Relaxed crystal structures

Au2In2TeS3 (C2), relaxed in r2SCAN:
{"group": "C2", "cell": {"a": 13.291, "b": 5.982, "c": 6.299, "beta": 120.67}, "sites": [["Au", "4c", 0.1254, 0, 0.5586], ["In", "4c", 0.1339, 0.5125, 0.9086], ["Te", "2a", 0, 0.803, 0], ["S", "2b", 0, 0.301, 0.5], ["S", "4c", 0.2592, 0.7159, 0.7733]]}

Ag2In2SeS3 (C2), relaxed in r2SCAN:
{"group": "C2", "cell": {"a": 12.964, "b": 5.916, "c": 5.994, "beta": 117.92}, "sites": [["Ag", "4c", 0.1341, 0, 0.402], ["In", "4c", 0.1254, 0.4856, 0.8727], ["Se", "2a", 0, 0.7419, 0], ["S", "2b", 0, 0.2505, 0.5], ["S", "4c", 0.2515, 0.7345, 0.7676]]}

Ag2In2TeS3 (C2), relaxed in r2SCAN:
{"group": "C2", "cell": {"a": 13.287, "b": 5.975, "c": 6.106, "beta": 118.51}, "sites": [["Ag", "4c", 0.1404, 0, 0.4179], ["In", "4c", 0.1284, 0.4649, 0.8668], ["Te", "2a", 0, 0.7419, 0], ["S", "2b", 0, 0.2333, 0.5], ["S", "4c", 0.2512, 0.7206, 0.7695]]}
